Relaxed structures: Fd-3m LaRu2(110) on P63mc AlN(11-20)

2 cells of LaRu2(110) on 3 of AlN(11-20), with [1-10] along [1-100]; the film is strained by −0.8% and −2.6% in the plane and +3.1% along its normal. The learned potential PET-MAD placed the film on the substrate, for up to three pairs of terminations. DFT then relaxed up to 6 Å on each side of the interface, with the rest of the substrate held and the rest of the film rigid, and the same atoms of each slab alone.

The interface (72 Al, 20 La, 72 N and 40 Ru atoms), relaxed in r2SCAN+rVV10:
204
Lattice="0 5.3721 0 -14.9154 0 0 0 0 44.8" pbc="T T F"
N -11.808 0.896 6.845
N -6.837 0.896 6.845
N -1.865 0.896 6.845
N -14.293 4.478 6.846
N -9.321 4.478 6.846
N -4.349 4.478 6.846
Al -10.046 0.734 7.016
Al -5.074 0.734 7.016
Al -0.102 0.734 7.016
Al -12.53 4.64 7.013
Al -7.559 4.64 7.013
Al -2.587 4.64 7.013
Al -12.428 1.804 8.328
Al -7.456 1.804 8.328
Al -2.484 1.804 8.328
Al -9.943 3.568 8.327
Al -4.971 3.568 8.327
Al 0.001 3.568 8.327
N -14.324 1.79 8.365
N -9.353 1.79 8.365
N -4.381 1.79 8.365
N -11.838 3.582 8.364
N -6.867 3.582 8.364
N -1.895 3.582 8.364
N -11.853 0.905 9.921
Al -9.953 0.891 9.94
N -6.881 0.905 9.921
Al -4.981 0.891 9.94
N -1.909 0.905 9.921
Al -0.009 0.891 9.94
N -14.338 4.468 9.92
Al -12.438 4.482 9.939
N -9.366 4.468 9.92
Al -7.466 4.482 9.939
N -4.395 4.468 9.92
Al -2.494 4.482 9.939
N -14.333 1.79 11.473
Al -12.438 1.794 11.475
N -9.361 1.79 11.473
Al -7.466 1.794 11.475
N -4.39 1.79 11.473
Al -2.494 1.794 11.475
N -11.848 3.582 11.473
Al -9.952 3.579 11.475
N -6.876 3.582 11.473
Al -4.98 3.579 11.475
N -1.904 3.582 11.473
Al -0.009 3.579 11.475
N -11.849 0.895 13.022
Al -9.952 0.895 13.022
N -6.878 0.895 13.022
Al -4.98 0.895 13.022
N -1.906 0.895 13.022
Al -0.008 0.895 13.022
N -14.335 4.477 13.022
Al -12.438 4.477 13.022
N -9.364 4.477 13.022
Al -7.466 4.477 13.022
N -4.392 4.477 13.022
Al -2.494 4.477 13.022
N -14.335 1.791 14.572
Al -12.438 1.791 14.572
N -9.364 1.791 14.572
Al -7.466 1.791 14.572
N -4.392 1.791 14.572
Al -2.494 1.791 14.572
N -11.849 3.581 14.572
Al -9.952 3.581 14.572
N -6.878 3.581 14.572
Al -4.98 3.581 14.572
N -1.906 3.581 14.572
Al -0.008 3.581 14.572
N -11.849 0.895 16.123
Al -9.952 0.895 16.123
N -6.878 0.895 16.123
Al -4.98 0.895 16.123
N -1.906 0.895 16.123
Al -0.008 0.895 16.123
N -14.335 4.477 16.123
Al -12.438 4.477 16.123
N -9.364 4.477 16.123
Al -7.466 4.477 16.123
N -4.392 4.477 16.123
Al -2.494 4.477 16.123
N -14.335 1.791 17.674
Al -12.438 1.791 17.674
N -9.364 1.791 17.674
Al -7.466 1.791 17.674
N -4.392 1.791 17.674
Al -2.494 1.791 17.674
N -11.849 3.581 17.674
Al -9.952 3.581 17.674
N -6.878 3.581 17.674
Al -4.98 3.581 17.674
N -1.906 3.581 17.674
Al -0.008 3.581 17.674
N -11.844 0.895 19.233
Al -9.948 0.891 19.239
N -6.881 0.887 19.222
Al -4.983 0.895 19.23
N -1.905 0.902 19.221
Al -0.007 0.904 19.217
N -14.339 4.486 19.223
Al -12.441 4.477 19.23
N -9.363 4.47 19.221
Al -7.465 4.469 19.216
N -4.386 4.477 19.233
Al -2.49 4.481 19.239
N -14.332 1.812 20.744
N -6.875 3.56 20.743
Al -12.438 1.784 20.793
N -9.363 1.773 20.813
Al -7.46 1.775 20.78
N -4.397 1.796 20.781
Al -2.507 1.809 20.752
N -11.855 3.577 20.782
Al -9.965 3.563 20.752
Al -4.98 3.588 20.793
N -1.905 3.599 20.814
Al -0.003 3.597 20.781
N -6.835 0.815 22.298
N -1.925 0.907 22.29
Al -0.036 0.941 22.287
Al -7.494 4.432 22.286
N -9.382 4.465 22.29
N -14.293 4.558 22.299
N -11.836 0.893 22.363
Al -9.949 0.878 22.401
Al -4.943 0.905 22.361
Al -12.4 4.468 22.362
N -4.379 4.481 22.362
Al -2.492 4.494 22.402
N -14.407 1.917 23.719
N -6.95 3.455 23.718
Al -7.363 1.679 23.833
Al -2.458 1.907 23.764
Al -9.913 3.464 23.764
Al -14.822 3.693 23.833
Al -12.591 1.712 23.924
N -4.337 1.9 23.893
N -11.792 3.474 23.893
Al -5.134 3.664 23.923
N -9.27 1.69 23.987
N -1.813 3.681 23.988
Ru -4.808 0.44 25.406
Ru -12.263 4.936 25.406
Ru -0.7 2.118 25.58
Ru -8.151 3.259 25.578
La -9.107 0.209 26.279
La -1.646 5.163 26.279
La -11.072 2.661 26.593
La -3.618 2.715 26.592
Ru -13.706 1.209 26.697
Ru -13.953 3.86 26.749
Ru -6.249 4.17 26.699
Ru -6.5 1.512 26.758
Ru -4.344 0.058 28.016
Ru -11.802 5.312 28.016
Ru -8.35 2.605 28.174
Ru -0.902 2.756 28.175
Ru -10.084 1.239 29.39
Ru -2.608 1.329 29.378
Ru -10.072 4.032 29.381
Ru -2.628 4.129 29.39
La -14.742 0.05 29.466
La -12.843 2.674 29.526
La -5.381 2.681 29.528
La -7.287 5.304 29.469
Ru -8.235 2.673 30.892
Ru -0.778 2.673 30.892
Ru -11.95 5.355 30.878
Ru -4.492 5.355 30.878
Ru -13.821 1.333 32.29
Ru -6.363 1.333 32.29
La -11.03 2.666 32.3
La -3.572 2.666 32.3
Ru -13.809 4.02 32.293
Ru -6.351 4.02 32.293
La -9.158 5.356 32.294
La -1.7 5.356 32.294
Ru -8.253 2.673 33.654
Ru -0.795 2.673 33.654
Ru -11.925 5.34 33.671
Ru -4.468 5.34 33.671
La -12.845 2.654 34.957
La -5.388 2.654 34.957
La -14.808 5.34 34.956
La -7.35 5.34 34.956
Ru -10.081 1.336 35.217
Ru -2.623 1.336 35.217
Ru -10.093 3.985 35.187
Ru -2.635 3.985 35.187
Ru -8.208 2.637 36.425
Ru -0.75 2.637 36.425
Ru -11.952 5.344 36.378
Ru -4.495 5.344 36.378
Ru -13.804 1.31 37.599
Ru -6.346 1.31 37.599
Ru -13.812 4.014 37.596
Ru -6.355 4.014 37.596
La -11.409 2.655 37.99
La -3.951 2.655 37.99
La -8.819 5.315 37.958
La -1.361 5.315 37.958

The strained slab of Fd-3m LaRu2(110) alone (20 La and 40 Ru atoms), relaxed in r2SCAN+rVV10:
60
Lattice="0 5.3721 0 -14.9154 0 0 0 0 25.6" pbc="T T F"
Ru -7.688 2.675 6.581
Ru -0.224 2.674 6.583
Ru -11.656 5.36 6.713
Ru -4.22 5.36 6.713
La -11.074 2.675 7.059
La -3.618 2.675 7.054
La -8.823 5.359 7.26
La -1.358 5.358 7.273
Ru -13.653 1.229 7.77
Ru -6.203 1.231 7.771
Ru -13.65 4.111 7.791
Ru -6.2 4.109 7.791
Ru -0.842 2.665 8.949
Ru -8.303 2.665 8.95
Ru -11.472 5.354 9.138
Ru -4.016 5.354 9.135
Ru -9.967 3.93 10.34
Ru -2.507 3.93 10.338
Ru -9.978 1.397 10.358
Ru -2.519 1.396 10.356
La -12.783 2.667 10.422
La -5.325 2.667 10.421
La -14.704 5.357 10.459
La -7.249 5.357 10.456
Ru -8.172 2.666 11.871
Ru -0.714 2.666 11.871
Ru -11.887 5.348 11.857
Ru -4.429 5.348 11.857
Ru -13.757 1.326 13.269
Ru -6.3 1.326 13.269
La -10.967 2.659 13.279
La -3.509 2.659 13.279
Ru -13.745 4.013 13.272
Ru -6.288 4.013 13.272
La -9.094 5.349 13.273
La -1.636 5.349 13.273
Ru -8.189 2.666 14.633
Ru -0.732 2.666 14.633
Ru -11.862 5.332 14.65
Ru -4.404 5.332 14.65
La -12.782 2.647 15.936
La -5.324 2.647 15.936
La -14.744 5.333 15.935
La -7.287 5.333 15.935
Ru -10.017 1.329 16.196
Ru -2.56 1.329 16.196
Ru -10.03 3.978 16.165
Ru -2.572 3.978 16.165
Ru -8.144 2.629 17.404
Ru -0.687 2.629 17.404
Ru -11.889 5.337 17.357
Ru -4.431 5.337 17.357
Ru -13.74 1.303 18.578
Ru -6.283 1.303 18.578
Ru -13.749 4.007 18.575
Ru -6.291 4.007 18.575
La -8.755 5.308 18.937
La -1.298 5.308 18.937
La -11.345 2.648 18.969
La -3.888 2.648 18.969

The interface (72 Al, 20 La, 72 N and 40 Ru atoms), relaxed in r2SCAN+rVV10:
204
Lattice="0 5.3721 0 -14.9154 0 0 0 0 44.8" pbc="T T F"
N -11.808 0.896 6.652
N -6.837 0.896 6.652
N -1.865 0.896 6.652
N -14.293 4.478 6.653
N -9.321 4.478 6.653
N -4.349 4.478 6.653
Al -10.046 0.734 6.823
Al -5.074 0.734 6.823
Al -0.102 0.734 6.823
Al -12.53 4.64 6.82
Al -7.559 4.64 6.82
Al -2.587 4.64 6.82
Al -12.428 1.804 8.135
Al -7.456 1.804 8.135
Al -2.484 1.804 8.135
Al -9.943 3.568 8.134
Al -4.971 3.568 8.134
Al 0.001 3.568 8.134
N -14.324 1.79 8.173
N -9.353 1.79 8.173
N -4.381 1.79 8.173
N -11.838 3.582 8.171
N -6.867 3.582 8.171
N -1.895 3.582 8.171
N -11.853 0.905 9.728
Al -9.953 0.891 9.747
N -6.881 0.905 9.728
Al -4.981 0.891 9.747
N -1.909 0.905 9.728
Al -0.009 0.891 9.747
N -14.338 4.468 9.728
Al -12.438 4.482 9.746
N -9.366 4.468 9.728
Al -7.466 4.482 9.746
N -4.395 4.468 9.728
Al -2.494 4.482 9.746
N -14.333 1.79 11.281
Al -12.438 1.794 11.283
N -9.361 1.79 11.281
Al -7.466 1.794 11.283
N -4.39 1.79 11.281
Al -2.494 1.794 11.283
N -11.848 3.582 11.28
Al -9.952 3.579 11.282
N -6.876 3.582 11.28
Al -4.98 3.579 11.282
N -1.904 3.582 11.28
Al -0.009 3.579 11.282
N -11.849 0.895 12.829
Al -9.952 0.895 12.829
N -6.878 0.895 12.829
Al -4.98 0.895 12.829
N -1.906 0.895 12.829
Al -0.008 0.895 12.829
N -14.335 4.477 12.829
Al -12.438 4.477 12.829
N -9.364 4.477 12.829
Al -7.466 4.477 12.829
N -4.392 4.477 12.829
Al -2.494 4.477 12.829
N -14.335 1.791 14.38
Al -12.438 1.791 14.38
N -9.364 1.791 14.38
Al -7.466 1.791 14.38
N -4.392 1.791 14.38
Al -2.494 1.791 14.38
N -11.849 3.581 14.38
Al -9.952 3.581 14.38
N -6.878 3.581 14.38
Al -4.98 3.581 14.38
N -1.906 3.581 14.38
Al -0.008 3.581 14.38
N -11.849 0.895 15.931
Al -9.952 0.895 15.931
N -6.878 0.895 15.931
Al -4.98 0.895 15.931
N -1.906 0.895 15.931
Al -0.008 0.895 15.931
N -14.335 4.477 15.931
Al -12.438 4.477 15.931
N -9.364 4.477 15.931
Al -7.466 4.477 15.931
N -4.392 4.477 15.931
Al -2.494 4.477 15.931
N -14.335 1.791 17.481
Al -12.438 1.791 17.481
N -9.364 1.791 17.481
Al -7.466 1.791 17.481
N -4.392 1.791 17.481
Al -2.494 1.791 17.481
N -11.849 3.581 17.481
Al -9.952 3.581 17.481
N -6.878 3.581 17.481
Al -4.98 3.581 17.481
N -1.906 3.581 17.481
Al -0.008 3.581 17.481
N -11.841 0.888 19.016
Al -9.944 0.88 19.026
N -6.875 0.881 19.039
Al -4.979 0.899 19.044
N -1.914 0.916 19.049
Al -0.015 0.908 19.033
N -14.333 4.491 19.039
Al -12.436 4.473 19.045
N -9.371 4.456 19.049
Al -7.473 4.464 19.034
N -4.383 4.484 19.016
Al -2.486 4.492 19.026
Al -12.446 1.786 20.541
Al -4.988 3.586 20.541
N -9.35 1.75 20.578
N -14.336 1.817 20.566
Al -7.454 1.757 20.612
N -4.402 1.799 20.613
Al -2.498 1.837 20.602
Al -9.956 3.535 20.602
Al -14.911 3.615 20.612
N -11.859 3.573 20.613
N -6.878 3.554 20.566
N -1.891 3.622 20.578
Al -9.94 0.819 22.105
N -11.826 0.86 22.062
Al -0.009 0.957 22.137
Al -7.467 4.415 22.137
N -4.368 4.512 22.062
Al -2.482 4.553 22.105
N -6.88 0.831 22.184
Al -4.979 0.899 22.21
N -1.89 0.967 22.168
N -9.348 4.405 22.168
N -14.338 4.54 22.183
Al -12.436 4.473 22.21
Al -12.447 1.892 23.446
Al -4.99 3.481 23.446
N -14.27 1.995 23.553
N -6.813 3.376 23.553
N -9.442 1.654 23.656
N -4.29 1.786 23.748
Al -2.421 1.94 23.716
Al -9.88 3.433 23.716
N -11.748 3.587 23.748
N -1.984 3.718 23.657
Al -7.58 1.652 23.792
Al -0.121 3.72 23.791
Ru -14.062 0.613 25.142
Ru -6.606 4.756 25.144
La -10.403 0.603 25.714
La -2.948 4.771 25.713
Ru -1.022 1.616 26.22
La -5.214 2.133 26.155
La -12.672 3.239 26.157
Ru -8.481 3.747 26.221
Ru -7.873 1.252 26.488
Ru -0.416 4.114 26.485
Ru -13.544 0.348 27.616
Ru -6.079 5.018 27.616
Ru -2.615 2.453 27.725
Ru -10.077 2.918 27.731
Ru -4.438 1.195 29.011
Ru -11.844 1.459 28.968
Ru -4.382 3.889 28.966
Ru -11.893 4.16 29.018
La -9.089 0.013 29.051
La -7.152 2.613 29.117
La -14.612 2.75 29.117
La -1.636 5.35 29.051
Ru -13.748 0.014 30.444
Ru -6.285 5.332 30.444
Ru -10.053 2.633 30.459
Ru -2.599 2.708 30.463
Ru -8.197 1.324 31.862
Ru -0.739 1.324 31.862
La -12.864 2.657 31.872
La -5.406 2.657 31.872
Ru -8.185 4.011 31.865
Ru -0.727 4.011 31.865
La -10.991 5.347 31.866
La -3.534 5.347 31.866
Ru -10.037 2.667 33.224
Ru -2.58 2.667 33.224
Ru -13.787 5.338 33.182
Ru -6.33 5.338 33.182
La -14.673 2.654 34.614
La -7.215 2.654 34.614
La -9.161 5.343 34.576
La -1.703 5.343 34.576
Ru -11.977 1.319 34.74
Ru -4.519 1.319 34.74
Ru -11.983 4 34.726
Ru -4.525 4 34.726
Ru -10.2 2.65 35.904
Ru -2.742 2.65 35.904
Ru -13.693 5.344 36
Ru -6.236 5.344 36
Ru -8.343 1.432 37.258
Ru -0.885 1.432 37.258
Ru -8.343 3.879 37.259
Ru -0.885 3.879 37.259
La -10.741 5.34 37.616
La -3.284 5.34 37.616
La -13.044 2.66 37.721
La -5.586 2.66 37.721
Ru -14.174 5.336 38.367
Ru -6.717 5.336 38.367

The strained slab of Fd-3m LaRu2(110) alone (20 La and 40 Ru atoms), relaxed in r2SCAN+rVV10:
60
Lattice="0 5.3721 0 -14.9154 0 0 0 0 26.88" pbc="T T F"
Ru -6.64 0.006 6.948
Ru -14.097 5.366 6.949
La -3.182 0 7.483
La -13.013 2.679 7.547
La -5.555 2.687 7.547
La -10.64 5.362 7.483
Ru -8.303 1.476 8.025
Ru -0.843 1.469 8.025
Ru -8.3 3.9 8.023
Ru -0.844 3.893 8.024
Ru -10.316 2.671 9.122
Ru -2.858 2.684 9.122
Ru -13.635 5.366 9.292
Ru -6.177 5.37 9.291
Ru -12.093 1.426 10.48
Ru -4.636 1.425 10.482
Ru -12.098 3.939 10.484
Ru -4.64 3.939 10.483
La -14.88 2.679 10.717
La -7.423 2.679 10.717
La -9.341 5.361 10.673
La -1.883 5.366 10.673
Ru -10.299 2.673 12.039
Ru -2.841 2.676 12.039
Ru -13.986 5.361 12.017
Ru -6.528 5.363 12.017
Ru -8.416 1.335 13.448
Ru -0.959 1.335 13.448
La -13.083 2.668 13.458
La -5.626 2.668 13.458
Ru -8.404 4.022 13.45
Ru -0.947 4.022 13.45
La -11.211 5.358 13.452
La -3.753 5.358 13.452
Ru -10.257 2.678 14.81
Ru -2.799 2.678 14.81
Ru -14.007 5.348 14.768
Ru -6.549 5.348 14.768
La -14.892 2.665 16.2
La -7.434 2.665 16.2
La -9.381 5.354 16.162
La -1.923 5.354 16.162
Ru -12.197 1.33 16.326
Ru -4.739 1.33 16.326
Ru -12.202 4.011 16.312
Ru -4.745 4.011 16.312
Ru -10.419 2.661 17.489
Ru -2.961 2.661 17.489
Ru -13.913 5.355 17.586
Ru -6.455 5.355 17.586
Ru -8.562 1.443 18.843
Ru -1.105 1.443 18.843
Ru -8.563 3.89 18.845
Ru -1.105 3.89 18.845
La -10.961 5.351 19.202
La -3.503 5.351 19.202
La -13.263 2.671 19.307
La -5.806 2.671 19.307
Ru -14.394 5.347 19.953
Ru -6.936 5.347 19.953

The interface (72 Al, 20 La, 72 N and 40 Ru atoms), relaxed in r2SCAN+rVV10:
204
Lattice="0 5.3721 0 -14.9154 0 0 0 0 44.8" pbc="T T F"
N -11.808 0.896 6.713
N -6.837 0.896 6.713
N -1.865 0.896 6.713
N -14.293 4.478 6.713
N -9.321 4.478 6.713
N -4.349 4.478 6.713
Al -10.046 0.734 6.884
Al -5.074 0.734 6.884
Al -0.102 0.734 6.884
Al -12.53 4.64 6.881
Al -7.559 4.64 6.881
Al -2.587 4.64 6.881
N -14.324 1.79 8.233
Al -12.428 1.804 8.196
N -9.353 1.79 8.233
Al -7.456 1.804 8.196
N -4.381 1.79 8.233
Al -2.484 1.804 8.196
N -11.838 3.582 8.231
Al -9.943 3.568 8.195
N -6.867 3.582 8.231
Al -4.971 3.568 8.195
N -1.895 3.582 8.231
Al 0.001 3.568 8.195
N -11.853 0.905 9.789
Al -9.953 0.891 9.808
N -6.881 0.905 9.789
Al -4.981 0.891 9.808
N -1.909 0.905 9.789
Al -0.009 0.891 9.808
N -14.338 4.468 9.788
Al -12.438 4.482 9.807
N -9.366 4.468 9.788
Al -7.466 4.482 9.807
N -4.395 4.468 9.788
Al -2.494 4.482 9.807
N -14.333 1.79 11.341
Al -12.438 1.794 11.343
N -9.361 1.79 11.341
Al -7.466 1.794 11.343
N -4.39 1.79 11.341
Al -2.494 1.794 11.343
N -11.848 3.582 11.34
Al -9.952 3.579 11.343
N -6.876 3.582 11.34
Al -4.98 3.579 11.343
N -1.904 3.582 11.34
Al -0.009 3.579 11.343
N -11.849 0.895 12.889
Al -9.952 0.895 12.889
N -6.878 0.895 12.889
Al -4.98 0.895 12.889
N -1.906 0.895 12.889
Al -0.008 0.895 12.889
N -14.335 4.477 12.889
Al -12.438 4.477 12.889
N -9.364 4.477 12.889
Al -7.466 4.477 12.889
N -4.392 4.477 12.889
Al -2.494 4.477 12.889
N -14.335 1.791 14.44
Al -12.438 1.791 14.44
N -9.364 1.791 14.44
Al -7.466 1.791 14.44
N -4.392 1.791 14.44
Al -2.494 1.791 14.44
N -11.849 3.581 14.44
Al -9.952 3.581 14.44
N -6.878 3.581 14.44
Al -4.98 3.581 14.44
N -1.906 3.581 14.44
Al -0.008 3.581 14.44
N -11.849 0.895 15.991
Al -9.952 0.895 15.991
N -6.878 0.895 15.991
Al -4.98 0.895 15.991
N -1.906 0.895 15.991
Al -0.008 0.895 15.991
N -14.335 4.477 15.991
Al -12.438 4.477 15.991
N -9.364 4.477 15.991
Al -7.466 4.477 15.991
N -4.392 4.477 15.991
Al -2.494 4.477 15.991
N -14.335 1.791 17.542
Al -12.438 1.791 17.542
N -9.364 1.791 17.542
Al -7.466 1.791 17.542
N -4.392 1.791 17.542
Al -2.494 1.791 17.542
N -11.849 3.581 17.542
Al -9.952 3.581 17.542
N -6.878 3.581 17.542
Al -4.98 3.581 17.542
N -1.906 3.581 17.542
Al -0.008 3.581 17.542
N -11.852 0.898 19.106
Al -9.956 0.885 19.097
N -6.873 0.881 19.076
Al -4.976 0.895 19.096
N -1.907 0.908 19.105
Al -0.008 0.907 19.09
N -14.331 4.492 19.075
Al -12.433 4.477 19.096
N -9.365 4.463 19.106
Al -7.465 4.466 19.09
N -4.394 4.474 19.106
Al -2.498 4.487 19.097
N -14.342 1.82 20.626
Al -7.465 1.764 20.613
N -4.388 1.796 20.648
N -11.845 3.576 20.648
N -6.884 3.552 20.625
Al -0.007 3.609 20.612
Al -12.441 1.789 20.672
N -9.363 1.755 20.657
Al -2.497 1.822 20.654
Al -9.954 3.55 20.655
Al -4.982 3.583 20.672
N -1.904 3.616 20.658
N -6.838 0.806 22.123
N -14.295 4.566 22.123
Al -9.95 0.846 22.224
N -11.835 0.888 22.238
Al -4.954 0.888 22.204
N -1.926 0.949 22.244
Al -0.029 0.955 22.191
N -9.383 4.423 22.245
Al -7.486 4.417 22.191
Al -12.411 4.484 22.204
N -4.377 4.484 22.238
Al -2.492 4.527 22.224
Al -7.419 1.759 23.554
Al -14.877 3.614 23.554
N -9.248 1.719 23.717
N -14.36 1.873 23.663
N -4.396 1.873 23.696
Al -2.544 1.961 23.741
Al -10.001 3.411 23.743
N -11.854 3.5 23.696
N -6.902 3.5 23.663
N -1.79 3.653 23.716
Al -12.508 1.729 23.815
Al -5.051 3.643 23.815
Ru -4.586 1.423 25.692
Ru -12.045 3.954 25.692
La -9.561 0.657 25.919
La -2.105 4.717 25.918
La -14.826 1.956 26.085
La -7.369 3.418 26.085
Ru -12.19 1.068 26.262
Ru -4.732 4.306 26.261
Ru -6.614 0.567 27.179
Ru -2.897 2.334 27.221
Ru -10.358 3.038 27.219
Ru -14.072 4.806 27.177
Ru -1.015 1.133 28.747
Ru -8.492 1.522 28.708
Ru -1.032 3.86 28.708
La -11.229 0 28.806
La -13.129 2.582 28.79
La -5.665 2.787 28.79
Ru -8.463 4.238 28.753
La -3.772 5.369 28.807
Ru -6.614 0.085 30.048
Ru -10.285 2.68 30.041
Ru -2.821 2.689 30.043
Ru -14.072 5.288 30.049
Ru -12.164 1.349 31.52
Ru -4.707 1.349 31.52
La -7.513 2.685 31.522
La -0.055 2.685 31.522
Ru -12.176 4.034 31.517
Ru -4.719 4.034 31.517
La -9.386 5.367 31.527
La -1.928 5.367 31.527
Ru -10.32 2.688 32.91
Ru -2.862 2.688 32.91
Ru -14.035 5.37 32.897
Ru -6.577 5.37 32.897
La -11.222 0 34.337
La -3.764 0 34.337
Ru -8.417 1.302 34.393
Ru -0.959 1.302 34.393
La -13.189 2.682 34.362
La -5.731 2.682 34.362
Ru -8.397 4.084 34.419
Ru -0.939 4.084 34.419
Ru -10.071 2.694 35.559
Ru -2.614 2.694 35.559
Ru -14.139 0.003 35.763
Ru -6.681 0.003 35.763
Ru -12.04 1.523 37.02
Ru -4.582 1.523 37.02
Ru -12.049 3.882 37.025
Ru -4.592 3.882 37.025
La -9.471 0.016 37.533
La -2.013 0.016 37.533
La -14.79 2.704 37.788
La -7.332 2.704 37.788
Ru -13.499 0.024 38.136
Ru -6.041 0.024 38.136
Ru -9.65 2.704 38.158
Ru -2.192 2.704 38.158

The strained slab of Fd-3m LaRu2(110) alone (20 La and 40 Ru atoms), relaxed in r2SCAN+rVV10:
60
Lattice="0 5.3721 0 -14.9154 0 0 0 0 25.6" pbc="T T F"
La -14.688 2.952 6.521
La -7.226 2.952 6.52
La -9.86 0.302 6.575
La -2.4 0.305 6.578
Ru -12.266 1.173 7.049
Ru -12.379 3.885 7.028
Ru -4.919 3.886 7.032
Ru -4.81 1.17 7.056
Ru -14.319 0.141 8.105
Ru -6.864 0.142 8.116
Ru -10.358 2.875 8.061
Ru -2.902 2.868 8.062
Ru -8.574 3.984 9.335
Ru -1.121 3.975 9.335
Ru -8.49 1.439 9.384
Ru -1.024 1.426 9.388
La -11.285 0.121 9.654
La -3.827 0.116 9.655
La -13.235 2.793 9.674
La -5.776 2.789 9.676
Ru -14.221 0.078 10.928
Ru -6.76 0.07 10.927
Ru -10.373 2.761 10.963
Ru -2.914 2.759 10.962
La -9.526 0.002 12.364
La -2.069 0.002 12.364
Ru -12.305 1.356 12.356
Ru -4.847 1.356 12.356
La -7.654 2.692 12.358
La -0.196 2.692 12.358
Ru -12.317 4.041 12.353
Ru -4.859 4.041 12.353
Ru -14.175 0.005 13.733
Ru -6.717 0.005 13.733
Ru -10.46 2.695 13.746
Ru -3.002 2.695 13.746
La -11.363 0.006 15.173
La -3.905 0.006 15.173
Ru -8.557 1.309 15.229
Ru -1.1 1.309 15.229
La -13.33 2.688 15.198
La -5.872 2.688 15.198
Ru -8.538 4.091 15.255
Ru -1.08 4.091 15.255
Ru -10.212 2.701 16.395
Ru -2.754 2.701 16.395
Ru -14.28 0.01 16.599
Ru -6.822 0.01 16.599
Ru -12.18 1.53 17.856
Ru -4.722 1.53 17.856
Ru -12.19 3.889 17.861
Ru -4.732 3.889 17.861
La -9.612 0.023 18.369
La -2.154 0.023 18.369
La -7.473 2.711 18.624
La -0.015 2.711 18.624
Ru -13.639 0.031 18.972
Ru -6.181 0.031 18.972
Ru -9.791 2.711 18.994
Ru -2.333 2.711 18.994
